Relaxed surfaces of MoPb15S16 (I4/mmm)

Miller indices refer to the conventional cell with roughly a = 8.3 Å, c = 23.7 Å. A slab's termination, or an adsorbate's site, needn't be the most stable one. Unless it was free, the lattice is the bulk crystal's, which may come from another functional.

A (001) slab (1 Mo, 15 Pb and 16 S atoms, net moment 3.9 μB), relaxed in r2SCAN+rVV10 with the first 16 atoms held:
32
Lattice="8.3498 0 0 0 8.3498 0 0 0 23.4912" pbc="T T F"
Mo 0 0 10.232
Pb 4.175 0 10.232
S 1.868 1.868 10.232
S 6.482 1.868 10.232
Pb 0 4.175 10.232
Pb 4.175 4.175 10.232
S 1.868 6.482 10.232
S 6.482 6.482 10.232
S 0 0 12.811
Pb 2.062 2.062 13.149
Pb 6.288 2.062 13.149
Pb 2.062 6.288 13.149
Pb 6.288 6.288 13.149
S 4.175 0 13.173
S 0 4.175 13.173
S 4.175 4.175 13.171
S 4.175 0 7.433
S 0 4.175 7.433
Pb 2.07 2.07 7.464
Pb 6.28 2.07 7.464
S 4.175 4.175 7.506
Pb 2.07 6.28 7.464
Pb 6.28 6.28 7.464
S 0 0 7.758
Pb 0 0 15.845
Pb 4.175 4.175 15.941
Pb 4.175 0 15.976
S 2.066 2.066 15.952
S 6.284 2.066 15.952
Pb 0 4.175 15.976
S 2.066 6.284 15.952
S 6.284 6.284 15.952

A (001) slab (1 Mo, 15 Pb and 16 S atoms, net moment 3.7 μB), relaxed in r2SCAN+rVV10 with the first 16 atoms held:
32
Lattice="8.3498 0 0 0 8.3498 0 0 0 23.791" pbc="T T F"
S 0 0 9.869
S 4.175 0 10.232
Pb 2.062 2.062 10.208
Pb 6.288 2.062 10.208
S 0 4.175 10.232
S 4.175 4.175 10.23
Pb 2.062 6.288 10.208
Pb 6.288 6.288 10.208
Pb 4.175 4.175 13.111
Pb 4.175 0 13.185
S 2.087 2.087 13.185
S 6.262 2.087 13.185
Pb 0 4.175 13.185
S 2.087 6.262 13.185
S 6.262 6.262 13.185
Pb 0 0 13.26
Pb 4.175 0 7.407
S 1.83 1.83 7.4
S 6.52 1.83 7.4
Pb 0 4.175 7.407
S 1.83 6.52 7.4
S 6.52 6.52 7.4
Mo 0 0 7.523
Pb 4.175 4.175 7.5
S 0 0 15.92
S 4.175 4.175 15.93
S 4.175 0 15.982
Pb 2.104 2.104 15.981
Pb 6.245 2.104 15.981
S 0 4.175 15.982
Pb 2.104 6.245 15.981
Pb 6.245 6.245 15.981

A (110) slab (2 Mo, 30 Pb and 32 S atoms, net moment 7.1 μB), relaxed in r2SCAN+rVV10 with the first 32 atoms held:
64
Lattice="11.8083 0 0 -5.9042 11.7904 0 0 0 23.747" pbc="T T F"
Pb 0 0 10.553
S 3.263 0 10.553
Mo 5.904 0 10.553
S 8.546 0 10.553
S 5.904 2.579 10.553
S 0 2.94 10.553
Pb 2.988 2.918 10.553
Pb 8.82 2.918 10.553
Pb 0 5.821 10.553
S -2.952 5.895 10.553
S 2.952 5.895 10.553
Pb 5.904 5.97 10.553
Pb -2.916 8.873 10.553
Pb 2.916 8.873 10.553
S 5.904 8.851 10.553
S 0 9.211 10.553
S 5.904 0 13.194
Pb 2.952 0 13.505
Pb 8.856 0 13.505
Pb 0 2.918 13.541
S 2.952 2.942 13.505
Pb 5.904 2.918 13.469
S 8.856 2.942 13.505
Pb -2.952 5.895 13.505
S 0 5.895 13.505
Pb 2.952 5.895 13.505
S 5.904 5.895 13.505
S -2.952 8.849 13.505
S 2.952 8.849 13.505
Pb 0 8.873 13.469
Pb 5.904 8.873 13.541
S 0 0 13.816
Pb 0 2.974 7.746
Pb 5.904 8.817 7.746
Pb 2.991 0 7.783
Pb 8.817 0 7.783
S 2.951 2.943 7.751
Pb 5.904 2.93 7.774
S 8.857 2.943 7.751
Pb -2.952 5.895 7.756
S 0 5.913 7.779
Pb 2.952 5.895 7.756
S 5.904 5.877 7.779
S -2.953 8.847 7.751
S 2.953 8.847 7.751
Pb 0 8.86 7.774
S 0 0 7.895
S 5.904 0 8.076
Pb 5.904 0 16.122
Mo 0 0 16.169
S 2.576 0 16.329
S 9.233 0 16.329
Pb 2.884 2.914 16.317
S 5.904 2.921 16.308
Pb 8.925 2.914 16.317
Pb 5.904 5.748 16.286
S -2.952 5.895 16.309
S 2.952 5.895 16.309
Pb 0 6.042 16.286
Pb -3.021 8.876 16.317
S 0 8.869 16.308
Pb 3.021 8.876 16.317
S 0 2.528 16.352
S 5.904 9.262 16.352

A (211) slab (3 Mo, 45 Pb and 48 S atoms, net moment 10 μB), relaxed in r2SCAN+rVV10 with the first 35 atoms held:
96
Lattice="13.1861 0 0 5.2552 16.9025 0 0 0 25.5475" pbc="T T F"
Pb 3.949 5.978 10.881
Pb 13.104 14.398 10.869
S 6.438 14.689 10.978
S 6.59 7.217 11.343
Pb 13.151 7.215 11.304
Pb 9.17 15.683 11.349
S 16.135 15.82 11.4
Mo 0 0 11.803
S 6.593 0 11.803
S 2.628 8.451 11.803
Pb 9.221 8.451 11.803
S 2.306 1.082 12.207
Pb 9.272 1.219 12.258
Pb 5.29 9.688 12.303
S 11.851 9.685 12.263
S 12.003 2.213 12.628
Pb 5.338 2.505 12.737
Pb 14.492 10.925 12.725
S 7.899 10.816 13.016
Pb 1.303 3.667 13.17
S 7.914 3.713 13.187
Pb 10.508 12.136 13.215
S 3.947 12.164 13.187
S 3.949 4.947 13.647
Pb 10.542 4.947 13.647
Pb 6.577 13.398 13.647
S 13.17 13.398 13.647
Pb 6.596 6.226 14.124
S 13.171 6.18 14.107
S 9.207 14.632 14.107
Pb 15.833 14.66 14.079
S 5.255 15.98 14.278
Pb 2.561 7.389 14.558
Pb 11.848 15.871 14.569
S 9.082 7.68 14.666
S 11.58 5.045 7.482
Pb 14.146 5.856 7.705
S 17.154 14.23 7.805
Pb 10.584 14.422 7.849
S 8.335 6.026 7.86
S 3.981 7.019 8.34
Pb 6.436 15.21 8.292
S 13.061 15.422 8.292
Mo 10.498 6.95 8.507
Pb 6.627 8.028 8.586
S 12.847 8.076 8.623
Pb 15.889 16.464 8.638
S 9.299 16.633 8.68
Pb 6.656 0.959 9.12
S 9.338 9.337 9.124
Pb 16.036 9.323 9.108
S 13.211 0.747 9.449
Pb 2.618 2.153 9.63
Pb 11.903 10.62 9.616
S 9.219 2.216 9.706
S 5.283 10.679 9.688
Pb 11.779 3.442 9.774
Pb 7.898 11.796 9.764
S 5.168 3.404 10.204
Pb 7.893 4.688 10.174
S 14.461 4.763 10.227
S 14.427 11.942 10.187
Pb 17.054 13.109 10.257
S 10.543 13.232 10.305
S 10.528 6.019 10.711
Pb 2.679 0.296 15.128
S 9.268 0.258 15.235
S 5.554 8.823 15.206
Pb 11.807 8.784 15.168
Mo 7.93 9.945 15.429
Pb 11.946 1.453 15.474
S 5.289 1.425 15.741
S 14.495 9.887 15.687
S 1.397 2.769 15.808
S 10.238 11.046 15.759
Pb 4.126 11.279 15.826
Pb 7.996 2.866 15.857
S 10.539 3.99 16.134
S 6.769 12.013 16.137
Pb 3.911 4.057 16.294
Pb 13.156 12.568 16.299
Pb 13.154 5.248 16.784
Pb 9.103 13.614 16.772
S 6.589 5.391 16.888
S 15.715 13.738 16.859
Pb 5.087 15.161 16.963
S 2.542 6.472 17.231
S 11.701 14.851 17.226
Pb 9.2 6.735 17.28
S 12.015 7.67 17.739
Pb 5.619 7.817 17.728
S 7.909 16.091 17.67
Pb 15.224 16.249 17.676
S 7.98 9.078 17.773
Pb 5.126 0.118 18.124
Pb 14.434 8.685 18.106

A (112) slab (2 Mo, 30 Pb and 32 S atoms, net moment 7.5 μB), relaxed in r2SCAN+rVV10 with the first 32 atoms held:
64
Lattice="11.8083 0 0 0 13.1861 0 0 0 26.4547" pbc="T T F"
S 5.904 9.36 10.968
Pb 0 2.561 11.213
S 2.952 2.628 11.246
S 8.856 2.628 11.246
Pb 2.952 9.221 11.246
Pb 8.856 9.221 11.246
Pb 5.904 2.694 11.279
S 0 9.082 11.524
Pb 5.904 11.846 12.52
Pb 2.916 5.29 12.579
S 5.904 5.27 12.569
Pb 8.892 5.29 12.579
Pb 0 11.813 12.584
S 2.952 11.851 12.563
S 8.856 11.851 12.563
S 0 5.592 12.73
S 0 1.306 13.885
Pb 2.952 1.306 13.885
S 5.904 1.306 13.885
Pb 8.856 1.306 13.885
Mo 0 7.899 13.885
S 2.641 7.899 13.885
Pb 5.904 7.899 13.885
S 9.167 7.899 13.885
S 0 10.205 15.04
S 2.952 3.947 15.208
S 8.856 3.947 15.208
Pb 0 3.984 15.187
Pb 2.916 10.508 15.192
S 5.904 10.527 15.202
Pb 8.892 10.508 15.192
Pb 5.904 3.952 15.251
Pb 2.996 8.129 7.471
Pb 8.813 8.129 7.471
S 0 8.174 7.605
S 5.904 8.441 7.598
S 3.328 10.534 8.692
S 8.48 10.534 8.692
Pb 0 10.458 8.921
Mo 5.904 10.526 8.904
S 2.959 6.738 9.789
S 8.85 6.738 9.789
Pb 5.904 6.758 9.8
Pb 0 6.605 9.895
S 5.904 12.885 9.88
Pb 2.965 0.028 10.101
Pb 8.843 0.028 10.101
S 0 0.1 10.096
S 0 6.742 16.055
S 5.904 6.64 16.205
Pb 2.891 6.582 16.331
Pb 8.918 6.582 16.331
S 2.924 13.075 16.553
Pb 5.904 13.055 16.612
S 8.885 13.075 16.553
Pb 0 0.464 16.761
Pb 0 9.339 17.699
S 2.956 9.326 17.781
Pb 5.904 9.31 17.804
S 8.852 9.326 17.781
S 0 11.843 18.804
Pb 2.904 11.799 18.93
Pb 8.904 11.799 18.93
S 5.904 11.768 18.963
